Relaxed structures from a DFT study of an O vacancy in amorphous In-Zn oxide (In:Zn = 1:1)

They can include metastable forms and reference structures, such as a clean host or a free molecule. Learned potentials proposed many of the starting structures, and made any amorphous part.

A periodic cell (In36O89Zn36), relaxed in r2SCAN:
161
Lattice="12.7925 0 0 0 12.7925 0 0 0 12.7925" pbc="T T T"
Zn 9.042 9.648 0.121
O 2.893 3.948 0.297
O 8.444 5.912 0.426
In 12.56 0.917 0.612
O 1.811 1.332 0.634
Zn 4.779 3.326 0.62
O 11.313 6.397 0.665
O 8.65 2.655 0.834
O 11.925 3.087 0.84
In 0.112 8.064 0.774
In 6.523 6.695 0.877
O 7.307 8.793 0.946
In 5.753 12.605 0.903
O 3.797 11.98 1.082
O 10.576 0.658 1.21
O 1.353 6.482 1.22
O 7.73 0.023 1.33
O 1.43 10.157 1.296
Zn 12.459 4.992 1.454
In 3.445 9.865 1.899
O 9.451 10.139 1.935
Zn 9.664 6.144 1.968
Zn 7.394 1.891 2.178
In 10.341 2.672 2.199
Zn 2.323 3.55 2.177
O 5.85 3.089 2.308
In 2.503 0.216 2.35
O 0.461 12.609 2.433
In 9.526 12.154 2.482
O 12.187 8.707 2.562
O 0.784 4.479 2.906
In 7.57 9.495 2.931
O 10.22 4.624 3.005
Zn 2.162 6.406 3.032
O 8.885 7.566 3.04
O 3.285 8.055 3.015
Zn 10.404 8.797 3.043
O 5.413 9.949 3.03
In 0.267 10.532 3.032
O 5.758 0.285 3.21
O 2.887 2.015 3.274
O 3.544 4.877 3.279
In 5.664 5.163 3.298
O 8.857 1.33 3.396
O 2.933 11.421 3.769
O 11.248 11.669 3.799
In 4.861 2.066 3.946
O 11.58 2.125 3.953
Zn 12.453 0.436 4.111
O 8.325 11.278 4.066
Zn 4.857 11.531 4.176
Zn 0.086 3.555 4.41
In 4.82 8.345 4.407
Zn 7.23 12.766 4.531
Zn 10.108 4.907 4.895
O 7.047 8.599 4.873
O 0.804 9.737 4.941
Zn 9.853 1.766 4.962
O 5.644 3.725 4.993
Zn 8.796 7.636 5.018
O 10.22 9.124 5.004
O 1.707 6.343 5.135
O 4.965 6.408 5.226
In 3.236 4.846 5.373
In 10.031 11.19 5.441
O 0.927 0.116 5.637
O 4.169 0.9 5.567
Zn 2.356 1.528 5.725
O 1.675 3.367 5.655
O 9.137 3.363 5.796
O 3.65 9.404 5.818
In 2.234 11.16 5.812
O 5.948 11.391 5.805
O 11.81 4.335 5.902
Zn 11.942 9.136 5.876
O 9.634 6.35 6.033
O 7.293 1.072 6.114
In 1.826 8.15 6.182
O 10.336 0.461 6.322
Zn 0.271 5.705 6.404
In 7.085 3.2 6.478
In 7.072 9.806 6.587
O 12.484 7.546 6.888
O 11.605 10.851 6.948
Zn 12.244 0.146 7.04
O 8.627 11.056 7.043
In 5.401 0.182 7.125
In 5.471 6.255 7.271
In 10.606 3.233 7.357
O 3.855 4.725 7.366
O 7.152 4.993 7.537
Zn 0.961 3.154 7.555
O 1.715 9.87 7.564
In 8.595 0.332 7.658
O 3.159 7.43 7.688
O 5.974 8.446 7.729
O 3.706 11.699 7.683
O 2.396 1.789 7.782
In 10.585 6.954 7.787
O 5.76 2.244 7.96
In 3.871 9.452 8.007
O 12.187 2.049 8.068
O 0.963 5.031 8.239
O 9.48 8.656 8.16
Zn 10.148 10.504 8.333
O 8.919 2.398 8.473
In 3.91 2.952 8.539
O 10.445 4.933 8.524
Zn 0.185 10.475 8.474
O 0.547 12.406 8.684
O 6.787 12.629 8.834
In 2.589 0.056 9.062
In 2.833 5.916 9.066
In 8.398 4.737 9.236
O 5.116 6.239 9.377
O 9.644 12.298 9.38
Zn 12.381 5.285 9.635
O 11.564 10.224 9.733
O 11.361 6.894 9.947
In 6.276 7.915 9.883
In 12.605 1.003 10.041
O 4.243 1.165 9.974
In 6.277 1.647 10.034
Zn 9.043 8.53 10.001
O 4.411 9.262 9.993
Zn 9.499 1.51 10.093
O 8.184 6.672 10.126
O 3.481 4.138 10.198
O 6.893 3.677 10.415
O 7.458 9.56 10.476
O 1.681 1.672 10.581
In 7.716 11.642 10.565
Zn 11.88 8.575 10.663
Zn 5.287 4.931 10.801
O 2.486 6.709 10.988
O 2.595 11.768 11.015
O 7.916 1.003 11.147
O 11.051 1.723 11.136
Zn 10.915 11.482 11.081
O 0.213 4.379 11.195
O 9.65 4.369 11.197
Zn 4.206 10.776 11.243
Zn 1.914 3.463 11.294
Zn 3.714 8.011 11.514
In 9.953 6.42 11.707
O 10.037 8.522 11.709
Zn 11.354 3.542 11.805
O 0.482 9.035 11.821
O 12.567 12.271 11.807
In 3.188 0.83 11.949
O 5.673 7.499 11.899
O 5.977 11.416 11.903
O 9.269 11.435 12.04
Zn 1.145 10.832 12.178
In 7.857 4.02 12.347
Zn 6.085 9.462 12.441
Zn 2.273 5.705 12.556
O 5.042 1.543 12.651
O 5.868 4.771 12.658
O 4.048 9.439 12.749
Zn 9.004 0.677 12.752

A periodic cell (In36O89Zn36), relaxed in HSE06:
161
Lattice="12.7925 0 0 0 12.7925 0 0 0 12.7925" pbc="T T T"
Zn 9.008 9.642 0.111
O 2.887 3.948 0.291
O 8.429 5.905 0.431
In 12.547 0.895 0.629
O 1.799 1.244 0.597
Zn 4.772 3.33 0.608
O 11.288 6.387 0.685
O 8.639 2.648 0.836
In 0.035 8.02 0.789
O 11.913 3.051 0.856
In 6.504 6.666 0.856
O 7.279 8.77 0.947
In 5.745 12.593 0.897
O 3.829 11.933 1.15
O 10.559 0.632 1.199
O 1.32 6.5 1.233
O 7.706 0.018 1.341
O 1.448 10.231 1.326
Zn 12.361 4.963 1.565
In 3.437 9.851 1.885
O 9.402 10.15 1.927
Zn 9.621 6.137 1.986
Zn 7.379 1.893 2.181
In 10.326 2.643 2.198
Zn 2.321 3.568 2.172
In 2.496 0.201 2.338
O 5.837 3.098 2.299
O 12.159 8.759 2.537
In 9.509 12.153 2.489
O 0.455 12.626 2.454
O 0.783 4.471 2.931
In 7.556 9.482 2.925
O 10.282 4.619 2.983
Zn 2.181 6.418 3.004
O 8.884 7.583 3.04
O 3.291 8.07 3.011
Zn 10.385 8.844 3.047
O 5.413 9.933 3.03
In 0.263 10.546 3.031
O 5.766 0.312 3.227
O 2.905 2.007 3.224
O 3.545 4.886 3.297
In 5.66 5.155 3.283
O 8.869 1.342 3.383
O 2.933 11.467 3.814
O 11.234 11.664 3.791
In 4.851 2.085 3.935
O 11.574 2.127 3.958
Zn 12.438 0.433 4.123
O 8.326 11.278 4.07
Zn 4.859 11.535 4.137
Zn 0.092 3.542 4.438
In 4.811 8.349 4.403
Zn 7.224 12.761 4.537
Zn 10.147 4.888 4.899
O 7.048 8.61 4.874
O 0.802 9.733 4.929
Zn 9.852 1.757 4.971
O 5.704 3.727 4.953
Zn 8.808 7.653 5.015
O 10.229 9.14 5.004
O 1.708 6.36 5.15
O 4.968 6.424 5.214
In 3.221 4.873 5.371
In 10.031 11.187 5.441
O 0.926 0.119 5.649
O 4.191 0.994 5.601
O 1.69 3.376 5.671
Zn 2.356 1.527 5.756
O 9.16 3.359 5.805
O 3.647 9.403 5.811
In 2.215 11.153 5.803
O 5.934 11.41 5.789
Zn 11.945 9.13 5.882
O 11.832 4.328 5.952
O 9.69 6.37 5.99
O 7.315 1.068 6.118
In 1.831 8.159 6.183
O 10.335 0.428 6.308
In 7.105 3.197 6.447
Zn 0.287 5.712 6.428
In 7.043 9.83 6.561
O 12.495 7.545 6.906
O 11.609 10.846 6.946
Zn 12.242 0.16 7.048
O 8.623 11.027 7.038
In 5.411 0.193 7.106
In 5.488 6.272 7.239
O 3.879 4.736 7.338
In 10.589 3.253 7.404
O 7.132 4.994 7.498
O 1.724 9.881 7.545
Zn 0.948 3.162 7.564
In 8.608 0.306 7.653
O 3.162 7.443 7.678
O 5.972 8.467 7.714
O 3.722 11.712 7.683
O 2.401 1.811 7.804
In 10.603 6.917 7.783
O 5.782 2.256 7.938
In 3.867 9.459 7.989
O 12.177 2.056 8.068
O 9.545 8.617 8.189
O 1.002 5.04 8.284
Zn 10.16 10.478 8.325
O 8.933 2.328 8.456
In 3.939 2.96 8.497
O 10.289 4.959 8.491
Zn 0.192 10.498 8.463
O 0.578 12.421 8.683
O 6.79 12.622 8.814
In 2.905 5.921 9.044
In 2.621 0.073 9.055
In 8.334 4.796 9.216
O 5.146 6.243 9.347
O 9.636 12.27 9.382
O 11.583 10.226 9.733
Zn 12.663 5.466 9.805
In 6.238 7.942 9.883
In 12.636 0.984 10.046
O 4.281 1.179 9.964
In 6.319 1.654 9.967
O 11.404 6.863 9.982
Zn 9.013 8.502 9.998
O 4.383 9.243 9.974
Zn 9.521 1.489 10.096
O 3.536 4.132 10.158
O 8.139 6.677 10.156
O 6.936 3.673 10.397
O 7.446 9.564 10.427
O 1.704 1.662 10.568
In 7.692 11.633 10.558
Zn 11.851 8.589 10.675
Zn 5.315 4.93 10.787
O 2.442 6.679 10.943
O 2.602 11.772 11.006
O 7.912 0.991 11.128
O 11.104 1.789 11.075
Zn 10.888 11.482 11.063
O 9.698 4.387 11.24
Zn 4.189 10.744 11.231
Zn 2.025 3.411 11.293
O 0.365 4.475 11.361
Zn 3.674 7.967 11.513
In 9.942 6.415 11.72
O 10.014 8.5 11.709
Zn 11.424 3.574 11.815
O 12.539 12.279 11.802
In 3.197 0.805 11.934
O 5.639 7.48 11.892
O 0.426 9.034 11.883
O 5.963 11.384 11.909
O 9.239 11.421 12.023
Zn 1.116 10.834 12.207
In 7.893 4.015 12.336
Zn 2 5.642 12.484
Zn 6.028 9.435 12.476
O 5.905 4.74 12.632
O 4.996 1.513 12.694
O 4.004 9.411 12.735
Zn 8.964 0.656 12.759
